Relaxed structures from a DFT study of an adlayer of SiH on Ni/Si-terminated NiSi(010) (axes b < a < c)

They can include metastable forms and reference structures, such as a clean host or a free molecule. Learned potentials proposed many of the starting structures, and made any amorphous part.

A slab (HNi40Si41), relaxed in rev-vdW-DF2 with the first 32 atoms held:
82
Lattice="11.2008 0 0 -5.6004 10.3126 0 0 0 25" pbc="T T F"
Ni 1.742 0.04 6
Ni 7.342 0.04 6
Si -0.473 0.931 6
Si 5.128 0.931 6
Ni 1.058 2.618 6
Ni 6.659 2.618 6
Si 3.273 3.509 6
Si 8.873 3.509 6
Ni 1.742 5.196 6
Ni 7.343 5.196 6
Si -0.473 6.087 6
Si 5.128 6.087 6
Ni 1.058 7.774 6
Ni 6.659 7.774 6
Si -2.328 8.666 6
Si 3.273 8.666 6
Si 2.328 1.647 7.682
Si 7.928 1.647 7.682
Ni -1.058 2.538 7.682
Ni 4.542 2.538 7.682
Si 0.473 4.225 7.682
Si 6.073 4.225 7.682
Ni -1.742 5.117 7.682
Ni 3.858 5.117 7.682
Si -3.273 6.803 7.682
Si 2.328 6.803 7.682
Ni -1.058 7.695 7.682
Ni 4.542 7.695 7.682
Si 0.473 9.382 7.682
Si 6.073 9.382 7.682
Ni -1.742 10.273 7.682
Ni 3.858 10.273 7.682
Ni 1.75 0.054 9.346
Si -0.456 0.95 9.333
Ni 6.647 2.631 9.344
Si 5.139 6.081 9.346
Si -2.334 8.676 9.346
Si 3.25 8.671 9.334
Ni 7.33 0.054 9.356
Si 5.11 0.938 9.365
Ni 1.062 2.634 9.379
Si 3.261 3.518 9.353
Si 8.872 3.526 9.352
Ni 1.751 5.21 9.366
Ni 7.347 5.206 9.363
Si -0.458 6.088 9.356
Ni 1.067 7.786 9.391
Ni 6.662 7.78 9.353
Si 7.941 1.659 11.01
Ni 4.495 2.541 11.029
Ni -1.075 2.556 11.023
Si 6.059 4.204 11.024
Ni 3.879 5.124 11.046
Si -3.256 6.806 11.046
Ni -1.06 7.699 11.018
Ni 4.532 7.689 10.978
Si 0.432 9.404 11.034
Si 6.046 9.38 10.983
Ni 3.869 10.284 10.977
Si 2.284 1.588 11.101
Si 0.484 4.226 11.057
Ni -1.697 5.128 11.061
Si 2.38 6.821 11.073
Ni -1.769 10.264 11.062
Ni 7.305 0.12 12.536
Ni 1.025 2.631 12.601
Ni 6.657 2.648 12.564
Ni 1.76 5.245 12.597
Ni 7.358 5.208 12.555
Ni 1.113 7.868 12.566
Si 5.173 0.934 12.68
Si -0.505 0.955 12.716
Si 3.167 3.472 12.668
Si 8.793 3.467 12.687
Si 5.25 6.013 12.666
Si -0.349 6.128 12.665
Ni 6.626 7.804 12.652
Si -2.4 8.604 12.675
Si 3.261 8.782 12.738
Ni -3.977 10.274 12.671
Si 5.298 9.158 13.952
H 5.355 9.185 15.455

A slab (HNi40Si41), relaxed in rev-vdW-DF2 with the first 32 atoms held:
82
Lattice="11.2008 0 0 -5.6004 10.3126 0 0 0 25" pbc="T T F"
Ni 1.742 0.04 6
Ni 7.342 0.04 6
Si -0.473 0.931 6
Si 5.128 0.931 6
Ni 1.058 2.618 6
Ni 6.659 2.618 6
Si 3.273 3.509 6
Si 8.873 3.509 6
Ni 1.742 5.196 6
Ni 7.343 5.196 6
Si -0.473 6.087 6
Si 5.128 6.087 6
Ni 1.058 7.774 6
Ni 6.659 7.774 6
Si -2.328 8.666 6
Si 3.273 8.666 6
Si 2.328 1.647 7.682
Si 7.928 1.647 7.682
Ni -1.058 2.538 7.682
Ni 4.542 2.538 7.682
Si 0.473 4.225 7.682
Si 6.073 4.225 7.682
Ni -1.742 5.117 7.682
Ni 3.858 5.117 7.682
Si -3.273 6.803 7.682
Si 2.328 6.803 7.682
Ni -1.058 7.695 7.682
Ni 4.542 7.695 7.682
Si 0.473 9.382 7.682
Si 6.073 9.382 7.682
Ni -1.742 10.273 7.682
Ni 3.858 10.273 7.682
Ni 7.349 0.049 9.347
Si 5.14 0.942 9.341
Si 3.252 3.512 9.349
Si -0.464 6.096 9.345
Si 5.15 6.105 9.334
Ni 6.67 7.792 9.347
Si 3.277 8.677 9.344
Ni 1.753 0.044 9.354
Si -0.454 0.948 9.35
Ni 1.051 2.636 9.373
Ni 6.663 2.631 9.366
Si 8.871 3.5 9.355
Ni 1.722 5.206 9.392
Ni 7.35 5.203 9.354
Ni 1.056 7.788 9.358
Si -2.326 8.659 9.358
Si 2.338 1.629 11.04
Si 7.957 1.645 11.027
Ni 4.519 2.533 11.024
Si 6.04 4.225 11.018
Ni -1.742 5.104 10.976
Ni 3.859 5.133 10.974
Si -3.263 6.794 11.047
Si 2.363 6.844 11.023
Ni -1.065 7.681 11.047
Ni 4.547 7.709 11.024
Si 0.459 9.372 11.023
Ni -1.723 10.274 11.001
Ni 3.897 10.281 11.009
Ni -1.085 2.541 11.074
Si 0.412 4.243 11.082
Si 6.1 9.356 11.053
Ni 7.344 0.073 12.55
Ni 6.645 2.634 12.525
Ni 1.769 5.27 12.518
Ni 1.775 0.049 12.593
Ni 1.073 2.65 12.566
Si 3.185 3.519 12.627
Ni 7.312 5.218 12.6
Si 5.201 6.055 12.611
Ni 1.109 7.848 12.578
Ni 6.683 7.789 12.623
Si -0.355 0.885 12.65
Si 5.199 0.89 12.654
Si -0.365 6.123 12.74
Si -2.363 8.631 12.689
Si 3.244 8.681 12.685
Si 8.785 3.385 12.816
Si -2.122 5.34 14.046
H -2.202 5.424 15.543

A slab (HNi40Si41), relaxed in rev-vdW-DF2 with the first 32 atoms held:
82
Lattice="11.2008 0 0 -5.6004 10.3126 0 0 0 25" pbc="T T F"
Ni 1.742 0.04 6
Ni 7.342 0.04 6
Si -0.473 0.931 6
Si 5.128 0.931 6
Ni 1.058 2.618 6
Ni 6.659 2.618 6
Si 3.273 3.509 6
Si 8.873 3.509 6
Ni 1.742 5.196 6
Ni 7.343 5.196 6
Si -0.473 6.087 6
Si 5.128 6.087 6
Ni 1.058 7.774 6
Ni 6.659 7.774 6
Si -2.328 8.666 6
Si 3.273 8.666 6
Si 2.328 1.647 7.682
Si 7.928 1.647 7.682
Ni -1.058 2.538 7.682
Ni 4.542 2.538 7.682
Si 0.473 4.225 7.682
Si 6.073 4.225 7.682
Ni -1.742 5.117 7.682
Ni 3.858 5.117 7.682
Si -3.273 6.803 7.682
Si 2.328 6.803 7.682
Ni -1.058 7.695 7.682
Ni 4.542 7.695 7.682
Si 0.473 9.382 7.682
Si 6.073 9.382 7.682
Ni -1.742 10.273 7.682
Ni 3.858 10.273 7.682
Ni 1.742 0.047 9.331
Ni 7.364 0.046 9.339
Si -0.459 0.943 9.341
Si 5.156 0.944 9.332
Si 8.85 3.512 9.345
Si -0.439 6.097 9.329
Si -2.349 8.671 9.318
Ni 1.065 2.641 9.375
Ni 6.652 2.639 9.367
Si 3.284 3.539 9.37
Ni 1.758 5.206 9.369
Ni 7.316 5.205 9.386
Si 5.095 6.084 9.395
Ni 1.076 7.789 9.351
Ni 6.638 7.778 9.355
Si 3.28 8.656 9.36
Si 2.348 1.609 10.998
Si 7.945 1.628 11.029
Ni -1.077 2.536 11.014
Ni 4.524 2.529 11.037
Ni -1.732 5.136 10.962
Si -3.229 6.851 11.003
Ni -1.057 7.718 10.962
Si 0.481 9.393 11.017
Si 6.066 9.37 11.023
Ni -1.708 10.269 10.969
Ni 3.875 10.269 11.006
Si 6.041 4.23 11.082
Si 0.445 4.253 11.05
Ni 3.863 5.115 11.145
Si 2.307 6.786 11.072
Ni 4.518 7.696 11.08
Ni 1.026 2.61 12.493
Ni 7.405 5.276 12.51
Ni 1.759 0.058 12.557
Ni 7.331 0.077 12.587
Ni 6.67 2.63 12.555
Si 8.785 3.499 12.627
Si -0.469 6.096 12.637
Ni 1.014 7.832 12.577
Ni 6.753 7.861 12.582
Si -0.402 0.87 12.659
Si 5.189 0.888 12.665
Si 3.137 3.338 12.695
Ni 1.677 5.239 12.677
Si 5.294 6.159 12.729
Si -2.301 8.676 12.69
Si 3.175 8.67 12.675
Si 3.741 5.036 14.095
H 2.339 5.806 14.142

A slab (HNi40Si41), relaxed in rev-vdW-DF2 with the first 32 atoms held:
82
Lattice="11.2008 0 0 -5.6004 10.3126 0 0 0 25" pbc="T T F"
Ni 1.742 0.04 6
Ni 7.342 0.04 6
Si -0.473 0.931 6
Si 5.128 0.931 6
Ni 1.058 2.618 6
Ni 6.659 2.618 6
Si 3.273 3.509 6
Si 8.873 3.509 6
Ni 1.742 5.196 6
Ni 7.343 5.196 6
Si -0.473 6.087 6
Si 5.128 6.087 6
Ni 1.058 7.774 6
Ni 6.659 7.774 6
Si -2.328 8.666 6
Si 3.273 8.666 6
Si 2.328 1.647 7.682
Si 7.928 1.647 7.682
Ni -1.058 2.538 7.682
Ni 4.542 2.538 7.682
Si 0.473 4.225 7.682
Si 6.073 4.225 7.682
Ni -1.742 5.117 7.682
Ni 3.858 5.117 7.682
Si -3.273 6.803 7.682
Si 2.328 6.803 7.682
Ni -1.058 7.695 7.682
Ni 4.542 7.695 7.682
Si 0.473 9.382 7.682
Si 6.073 9.382 7.682
Ni -1.742 10.273 7.682
Ni 3.858 10.273 7.682
Ni 7.331 0.055 9.347
Si -0.453 0.943 9.323
Ni 1.055 2.63 9.335
Ni 6.645 2.627 9.345
Si 3.258 3.512 9.343
Si 8.855 3.529 9.346
Si 5.161 6.085 9.337
Si 3.245 8.681 9.325
Ni 1.762 0.043 9.351
Si 5.123 0.927 9.359
Ni 1.732 5.208 9.383
Ni 7.352 5.212 9.372
Si -0.49 6.117 9.377
Ni 1.045 7.788 9.366
Ni 6.691 7.786 9.383
Si -2.299 8.661 9.39
Ni 4.557 7.71 10.938
Si 2.327 1.633 11.029
Si 7.904 1.638 11.035
Ni -1.1 2.539 10.993
Ni 4.516 2.523 11.02
Si 0.448 4.186 11.014
Si 6.051 4.197 11.03
Ni 3.876 5.107 11.001
Si 2.39 6.83 11.011
Si 6.037 9.433 11.004
Ni 3.859 10.3 10.969
Ni -1.717 5.125 11.076
Si -3.252 6.807 11.093
Ni -1.073 7.705 11.145
Si 0.489 9.373 11.053
Ni -1.727 10.273 11.068
Ni 1.77 5.214 12.496
Ni 6.58 7.851 12.527
Ni 1.643 0.126 12.588
Ni 7.364 0.061 12.599
Ni 1.041 2.642 12.564
Ni 6.642 2.633 12.592
Ni 7.304 5.206 12.564
Si 5.187 6.077 12.626
Ni 1.16 7.809 12.622
Si 3.292 8.656 12.627
Si -0.499 0.947 12.695
Si 5.199 0.904 12.695
Si 3.187 3.463 12.662
Si 8.768 3.462 12.654
Si -0.322 6.036 12.696
Si -2.516 8.719 12.75
H -1.168 6.414 14.047
Si -0.597 8.13 13.998

A slab (H4Ni40Si44), relaxed in rev-vdW-DF2 with the first 32 atoms held:
88
Lattice="11.2008 0 0 -5.6004 10.3126 0 0 0 25" pbc="T T F"
Ni 1.742 0.04 6
Ni 7.342 0.04 6
Si -0.473 0.931 6
Si 5.128 0.931 6
Ni 1.058 2.618 6
Ni 6.659 2.618 6
Si 3.273 3.509 6
Si 8.873 3.509 6
Ni 1.742 5.196 6
Ni 7.343 5.196 6
Si -0.473 6.087 6
Si 5.128 6.087 6
Ni 1.058 7.774 6
Ni 6.659 7.774 6
Si -2.328 8.666 6
Si 3.273 8.666 6
Si 2.328 1.647 7.682
Si 7.928 1.647 7.682
Ni -1.058 2.538 7.682
Ni 4.542 2.538 7.682
Si 0.473 4.225 7.682
Si 6.073 4.225 7.682
Ni -1.742 5.117 7.682
Ni 3.858 5.117 7.682
Si -3.273 6.803 7.682
Si 2.328 6.803 7.682
Ni -1.058 7.695 7.682
Ni 4.542 7.695 7.682
Si 0.473 9.382 7.682
Si 6.073 9.382 7.682
Ni -1.742 10.273 7.682
Ni 3.858 10.273 7.682
Si 5.127 0.95 9.331
Si 3.26 3.541 9.337
Si 5.15 6.085 9.336
Si -2.369 8.67 9.328
Si 3.282 8.686 9.349
Ni 7.353 0.045 9.361
Ni 1.722 0.056 9.4
Si -0.499 0.924 9.376
Ni 1.045 2.639 9.36
Ni 6.667 2.619 9.357
Si 8.875 3.52 9.352
Ni 1.736 5.222 9.367
Ni 7.355 5.216 9.37
Si -0.499 6.072 9.368
Ni 1.057 7.776 9.378
Ni 6.666 7.776 9.39
Si 0.362 9.386 10.933
Si 2.371 1.734 11.016
Ni -1.073 2.523 11.025
Ni 4.525 2.563 10.998
Si 0.418 4.231 11.007
Si 6.096 4.201 10.991
Ni 3.921 5.136 11.043
Si 2.389 6.83 11.027
Ni -1.127 7.657 10.964
Ni 4.557 7.674 10.997
Si 6.025 9.364 11.029
Ni -1.761 10.3 10.992
Si 7.928 1.6 11.059
Ni -1.788 5.09 11.112
Si -3.308 6.796 11.179
Ni 3.873 10.234 11.15
Ni 1.764 0.109 12.459
Ni 1.716 5.264 12.485
Ni 0.944 7.806 12.536
Ni 6.63 2.589 12.646
Ni 1.114 2.714 12.565
Ni 1.604 10.295 12.56
Si 5.123 0.909 12.736
Si 8.807 3.383 12.711
Ni 7.273 5.097 12.683
Si -0.401 6.006 12.705
Si 3.1 8.609 12.71
Si -2.325 8.749 12.726
Si -0.449 1.042 12.78
Si 3.256 3.635 12.774
Si 5.18 6.066 12.788
Ni 6.675 7.88 12.796
Si -0.308 9.117 13.942
Si 5.317 3.888 13.959
Si -5.129 9.746 14.224
Si 4.662 7.839 14.263
H -0.187 9.083 15.441
H 5.389 3.921 15.465
H -4.563 10.077 15.573
H 4.441 7.442 15.695

A slab (H4Ni40Si44), relaxed in rev-vdW-DF2 with the first 32 atoms held:
88
Lattice="11.2008 0 0 -5.6004 10.3126 0 0 0 25" pbc="T T F"
Ni 1.742 0.04 6
Ni 7.342 0.04 6
Si -0.473 0.931 6
Si 5.128 0.931 6
Ni 1.058 2.618 6
Ni 6.659 2.618 6
Si 3.273 3.509 6
Si 8.873 3.509 6
Ni 1.742 5.196 6
Ni 7.343 5.196 6
Si -0.473 6.087 6
Si 5.128 6.087 6
Ni 1.058 7.774 6
Ni 6.659 7.774 6
Si -2.328 8.666 6
Si 3.273 8.666 6
Si 2.328 1.647 7.682
Si 7.928 1.647 7.682
Ni -1.058 2.538 7.682
Ni 4.542 2.538 7.682
Si 0.473 4.225 7.682
Si 6.073 4.225 7.682
Ni -1.742 5.117 7.682
Ni 3.858 5.117 7.682
Si -3.273 6.803 7.682
Si 2.328 6.803 7.682
Ni -1.058 7.695 7.682
Ni 4.542 7.695 7.682
Si 0.473 9.382 7.682
Si 6.073 9.382 7.682
Ni -1.742 10.273 7.682
Ni 3.858 10.273 7.682
Si -0.442 0.932 9.317
Si 5.158 0.932 9.317
Ni 1.075 2.634 9.338
Ni 6.675 2.634 9.338
Si 3.275 3.533 9.333
Si 8.876 3.533 9.333
Ni 1.73 0.043 9.392
Ni 7.331 0.043 9.392
Ni 1.752 5.218 9.357
Ni 7.352 5.218 9.357
Si -0.481 6.117 9.357
Si 5.119 6.117 9.357
Ni 1.052 7.789 9.405
Ni 6.652 7.789 9.405
Si -2.337 8.648 9.369
Si 3.264 8.648 9.369
Si 2.385 1.695 10.992
Si 7.985 1.695 10.992
Ni -1.02 2.529 10.962
Ni 4.581 2.529 10.963
Si 0.497 4.187 11.004
Si 6.097 4.187 11.004
Ni -1.712 5.106 11.035
Ni 3.888 5.107 11.035
Ni -1.741 10.281 10.961
Ni 3.86 10.281 10.961
Si -3.294 6.747 11.089
Si 2.306 6.747 11.089
Ni -1.109 7.706 11.128
Ni 4.492 7.706 11.128
Si 0.402 9.433 11.077
Si 6.002 9.433 11.077
Ni 1.716 0.145 12.623
Ni 7.316 0.145 12.623
Ni 1.76 5.078 12.601
Ni 7.361 5.077 12.6
Ni 1.026 7.827 12.564
Ni 6.626 7.827 12.564
Si -2.505 8.707 12.641
Si 3.096 8.707 12.642
Si -0.34 6.047 12.684
Si 5.26 6.047 12.684
Si -0.401 1.145 12.776
Si 5.199 1.144 12.777
Ni 1.384 2.605 12.854
Ni 6.984 2.605 12.854
Si 3.566 3.612 12.867
Si 9.166 3.612 12.867
Si 3.136 1.33 13.944
Si 8.736 1.33 13.944
Si 0.058 4.048 14.055
Si 5.659 4.049 14.056
H 3.142 1.277 15.451
H 8.743 1.278 15.451
H 0.065 4.317 15.537
H 5.666 4.317 15.538

A slab (H4Ni40Si44), relaxed in rev-vdW-DF2 with the first 32 atoms held:
88
Lattice="11.2008 0 0 -5.6004 10.3126 0 0 0 25" pbc="T T F"
Ni 1.742 0.04 6
Ni 7.342 0.04 6
Si -0.473 0.931 6
Si 5.128 0.931 6
Ni 1.058 2.618 6
Ni 6.659 2.618 6
Si 3.273 3.509 6
Si 8.873 3.509 6
Ni 1.742 5.196 6
Ni 7.343 5.196 6
Si -0.473 6.087 6
Si 5.128 6.087 6
Ni 1.058 7.774 6
Ni 6.659 7.774 6
Si -2.328 8.666 6
Si 3.273 8.666 6
Si 2.328 1.647 7.682
Si 7.928 1.647 7.682
Ni -1.058 2.538 7.682
Ni 4.542 2.538 7.682
Si 0.473 4.225 7.682
Si 6.073 4.225 7.682
Ni -1.742 5.117 7.682
Ni 3.858 5.117 7.682
Si -3.273 6.803 7.682
Si 2.328 6.803 7.682
Ni -1.058 7.695 7.682
Ni 4.542 7.695 7.682
Si 0.473 9.382 7.682
Si 6.073 9.382 7.682
Ni -1.742 10.273 7.682
Ni 3.858 10.273 7.682
Ni 1.762 0.054 9.348
Ni 7.331 0.056 9.339
Si -0.447 0.966 9.326
Si 3.249 3.499 9.349
Si 8.877 3.526 9.345
Ni 7.352 5.209 9.341
Si 5.156 6.088 9.321
Si -2.333 8.665 9.349
Si 3.248 8.676 9.318
Si 5.108 0.932 9.351
Ni 1.072 2.645 9.411
Ni 6.652 2.625 9.378
Ni 1.722 5.211 9.39
Si -0.48 6.073 9.356
Ni 1.051 7.78 9.387
Ni 6.686 7.78 9.405
Si 7.971 1.669 11.003
Ni 4.494 2.503 11.028
Ni -1.073 2.564 11.042
Si 6.039 4.208 10.98
Ni -1.747 5.083 11.035
Ni 3.854 5.113 10.966
Si 2.4 6.863 11.046
Ni -1.087 7.646 11.018
Ni 4.549 7.699 10.951
Si 0.412 9.38 10.981
Si 6.032 9.414 10.966
Ni 3.888 10.284 10.964
Si 2.338 1.603 11.11
Si 0.417 4.268 11.086
Si -3.275 6.744 11.134
Ni -1.763 10.239 11.055
Ni 7.337 0.088 12.467
Ni 1.754 5.296 12.52
Ni 1.588 0.002 12.639
Ni 6.611 2.582 12.604
Ni 1.109 2.682 12.575
Si 5.162 6.05 12.618
Ni 6.576 7.828 12.632
Ni 1.106 7.894 12.641
Si -0.502 1.035 12.739
Ni 7.231 5.11 12.71
Si -2.435 8.646 12.73
Si 3.293 8.768 12.707
Si 5.2 0.798 12.796
Si 3.272 3.628 12.761
Si -0.339 6.157 12.835
Si 8.822 3.288 12.872
Si 5.35 3.975 13.95
Si -0.444 8.948 13.974
Si 5.293 9.248 13.95
Si -2.127 5.29 14.063
H 5.409 4.002 15.454
H -0.418 8.903 15.483
H 5.367 9.266 15.455
H -2.103 5.216 15.566

A slab (H4Ni40Si44), relaxed in rev-vdW-DF2 with the first 32 atoms held:
88
Lattice="11.2008 0 0 -5.6004 10.3126 0 0 0 25" pbc="T T F"
Ni 1.742 0.04 6
Ni 7.342 0.04 6
Si -0.473 0.931 6
Si 5.128 0.931 6
Ni 1.058 2.618 6
Ni 6.659 2.618 6
Si 3.273 3.509 6
Si 8.873 3.509 6
Ni 1.742 5.196 6
Ni 7.343 5.196 6
Si -0.473 6.087 6
Si 5.128 6.087 6
Ni 1.058 7.774 6
Ni 6.659 7.774 6
Si -2.328 8.666 6
Si 3.273 8.666 6
Si 2.328 1.647 7.682
Si 7.928 1.647 7.682
Ni -1.058 2.538 7.682
Ni 4.542 2.538 7.682
Si 0.473 4.225 7.682
Si 6.073 4.225 7.682
Ni -1.742 5.117 7.682
Ni 3.858 5.117 7.682
Si -3.273 6.803 7.682
Si 2.328 6.803 7.682
Ni -1.058 7.695 7.682
Ni 4.542 7.695 7.682
Si 0.473 9.382 7.682
Si 6.073 9.382 7.682
Ni -1.742 10.273 7.682
Ni 3.858 10.273 7.682
Ni 1.047 2.63 9.34
Ni 6.647 2.63 9.34
Si -0.465 6.071 9.343
Si 5.136 6.071 9.343
Si -2.342 8.677 9.339
Si 3.258 8.677 9.339
Ni 1.739 0.047 9.408
Ni 7.339 0.047 9.407
Si -0.495 0.939 9.363
Si 5.106 0.94 9.363
Si 3.274 3.531 9.355
Si 8.875 3.531 9.355
Ni 1.746 5.22 9.38
Ni 7.347 5.22 9.38
Ni 1.059 7.774 9.355
Ni 6.659 7.774 9.356
Si 2.353 1.694 11.005
Si 7.953 1.693 11.005
Ni -1.082 2.547 11.041
Ni 4.518 2.548 11.042
Si 0.453 4.221 11.016
Si 6.053 4.222 11.015
Ni -1.074 7.651 10.965
Ni 4.526 7.651 10.965
Si 0.379 9.357 10.977
Si 5.979 9.357 10.977
Ni -1.722 5.119 11.067
Ni 3.878 5.119 11.065
Si -3.264 6.837 11.081
Si 2.337 6.837 11.081
Ni -1.729 10.264 11.086
Ni 3.871 10.264 11.087
Ni 1.737 0.053 12.427
Ni 7.337 0.053 12.429
Ni 1.062 2.657 12.549
Ni 6.662 2.657 12.549
Ni 1.729 5.227 12.536
Ni 7.329 5.226 12.537
Si 3.195 3.499 12.714
Si 8.794 3.498 12.713
Si -0.395 6.01 12.727
Si 5.204 6.009 12.727
Ni 0.997 7.853 12.672
Ni 6.596 7.852 12.672
Si -2.44 8.639 12.693
Si 3.162 8.64 12.694
Si -0.458 0.973 12.761
Si 5.143 0.972 12.759
Si -0.934 7.744 14.229
Si 4.668 7.743 14.229
Si -5.117 9.654 14.188
Si 0.48 9.655 14.19
H -4.502 9.957 15.523
H 1.094 9.959 15.525
H -1.139 7.42 15.682
H 4.464 7.42 15.682

A slab (H8Ni40Si48), relaxed in rev-vdW-DF2 with the first 32 atoms held:
96
Lattice="11.2008 0 0 -5.6004 10.3126 0 0 0 25" pbc="T T F"
Ni 1.742 0.04 6
Ni 7.342 0.04 6
Si -0.473 0.931 6
Si 5.128 0.931 6
Ni 1.058 2.618 6
Ni 6.659 2.618 6
Si 3.273 3.509 6
Si 8.873 3.509 6
Ni 1.742 5.196 6
Ni 7.343 5.196 6
Si -0.473 6.087 6
Si 5.128 6.087 6
Ni 1.058 7.774 6
Ni 6.659 7.774 6
Si -2.328 8.666 6
Si 3.273 8.666 6
Si 2.328 1.647 7.682
Si 7.928 1.647 7.682
Ni -1.058 2.538 7.682
Ni 4.542 2.538 7.682
Si 0.473 4.225 7.682
Si 6.073 4.225 7.682
Ni -1.742 5.117 7.682
Ni 3.858 5.117 7.682
Si -3.273 6.803 7.682
Si 2.328 6.803 7.682
Ni -1.058 7.695 7.682
Ni 4.542 7.695 7.682
Si 0.473 9.382 7.682
Si 6.073 9.382 7.682
Ni -1.742 10.273 7.682
Ni 3.858 10.273 7.682
Si -0.463 0.937 9.342
Si 5.138 0.937 9.342
Si 3.262 3.514 9.344
Si 8.862 3.514 9.344
Si -0.462 6.093 9.342
Si 5.138 6.093 9.342
Si -2.338 8.67 9.344
Si 3.262 8.67 9.344
Ni 1.738 0.049 9.366
Ni 7.338 0.049 9.366
Ni 1.061 2.63 9.364
Ni 6.662 2.631 9.364
Ni 1.738 5.206 9.366
Ni 7.338 5.206 9.366
Ni 1.061 7.787 9.364
Ni 6.662 7.787 9.363
Si 2.353 1.648 11.015
Si 7.954 1.648 11.015
Ni -1.056 2.523 11.001
Ni 4.544 2.523 11.002
Si 0.443 4.224 11.015
Si 6.043 4.224 11.015
Ni -1.745 5.106 11
Ni 3.855 5.106 11.001
Si -3.248 6.804 11.015
Si 2.353 6.804 11.015
Ni -1.056 7.679 11.001
Ni 4.544 7.679 11.001
Si 0.443 9.381 11.015
Si 6.043 9.38 11.015
Ni -1.745 10.262 11.001
Ni 3.855 10.262 11.001
Ni 1.613 0.035 12.705
Ni 7.212 0.035 12.705
Ni 1.177 2.615 12.702
Ni 6.778 2.615 12.702
Ni 1.612 5.191 12.706
Ni 7.213 5.192 12.704
Ni 1.178 7.771 12.702
Ni 6.777 7.771 12.701
Si -0.562 1.125 12.9
Si 5.038 1.125 12.9
Si 3.351 3.7 12.891
Si 8.951 3.699 12.889
Si -0.562 6.281 12.9
Si 5.038 6.282 12.9
Si -2.249 8.856 12.891
Si 3.351 8.856 12.89
Si 2.879 1.428 13.981
Si 8.479 1.428 13.981
Si -0.094 4.004 13.976
Si 5.507 4.005 13.977
Si -2.722 6.586 13.981
Si 2.879 6.585 13.982
Si -0.092 9.161 13.977
Si 5.506 9.16 13.976
H 2.842 1.548 15.486
H 8.442 1.548 15.486
H -0.062 4.108 15.482
H 5.539 4.11 15.483
H -2.759 6.704 15.486
H 2.842 6.705 15.487
H -0.06 9.267 15.483
H 5.538 9.264 15.482

A slab (H8Ni40Si48), relaxed in rev-vdW-DF2 with the first 32 atoms held:
96
Lattice="11.2008 0 0 -5.6004 10.3126 0 0 0 25" pbc="T T F"
Ni 1.742 0.04 6
Ni 7.342 0.04 6
Si -0.473 0.931 6
Si 5.128 0.931 6
Ni 1.058 2.618 6
Ni 6.659 2.618 6
Si 3.273 3.509 6
Si 8.873 3.509 6
Ni 1.742 5.196 6
Ni 7.343 5.196 6
Si -0.473 6.087 6
Si 5.128 6.087 6
Ni 1.058 7.774 6
Ni 6.659 7.774 6
Si -2.328 8.666 6
Si 3.273 8.666 6
Si 2.328 1.647 7.682
Si 7.928 1.647 7.682
Ni -1.058 2.538 7.682
Ni 4.542 2.538 7.682
Si 0.473 4.225 7.682
Si 6.073 4.225 7.682
Ni -1.742 5.117 7.682
Ni 3.858 5.117 7.682
Si -3.273 6.803 7.682
Si 2.328 6.803 7.682
Ni -1.058 7.695 7.682
Ni 4.542 7.695 7.682
Si 0.473 9.382 7.682
Si 6.073 9.382 7.682
Ni -1.742 10.273 7.682
Ni 3.858 10.273 7.682
Si 5.141 0.947 9.329
Ni 1.046 2.623 9.338
Si 3.264 3.538 9.335
Si 5.127 6.088 9.345
Si -2.37 8.668 9.328
Ni 7.355 0.043 9.37
Ni 1.718 0.051 9.405
Si -0.485 0.92 9.365
Ni 6.673 2.625 9.351
Si 8.884 3.518 9.359
Ni 1.744 5.221 9.387
Ni 7.347 5.207 9.356
Si -0.473 6.092 9.356
Ni 1.064 7.783 9.392
Ni 6.644 7.781 9.356
Si 3.28 8.671 9.354
Si 7.962 1.638 11.01
Si 2.377 1.72 10.978
Ni -1.047 2.503 11.029
Ni 4.562 2.552 10.992
Si 0.442 4.204 10.995
Si 6.097 4.206 11
Ni -1.735 5.105 11.043
Ni -1.137 7.681 10.988
Ni 4.555 7.676 11.017
Si 0.376 9.407 10.954
Ni -1.753 10.286 10.973
Ni 3.863 5.134 11.055
Si -3.306 6.798 11.051
Si 2.352 6.801 11.083
Si 6.044 9.345 11.056
Ni 3.878 10.239 11.108
Ni 0.99 7.836 12.529
Ni 1.778 0.071 12.56
Ni 1.583 5.196 12.631
Ni 7.174 0.04 12.688
Ni 1.19 2.632 12.706
Ni 6.777 2.586 12.706
Ni 7.291 5.153 12.689
Si 3.095 8.675 12.726
Si 3.385 3.668 12.821
Si 5.155 6.036 12.764
Ni 6.762 7.775 12.835
Si 5.023 1.125 12.871
Si 8.985 3.641 12.921
Si -0.566 6.275 12.907
Si -2.219 8.802 12.86
Si -0.546 1.129 12.971
Si 2.905 1.477 13.945
Si 8.449 1.41 13.987
Si -0.07 3.995 13.991
Si 5.551 3.961 14.027
Si -2.696 6.541 14.014
Si -0.105 9.173 13.97
Si 4.633 7.784 14.237
Si -5.074 9.621 14.243
H 2.836 1.511 15.451
H 8.398 1.48 15.496
H 5.57 4.136 15.526
H 0.011 4.152 15.493
H -2.721 6.654 15.521
H -0.033 9.196 15.477
H 4.398 7.455 15.685
H -4.667 9.864 15.669
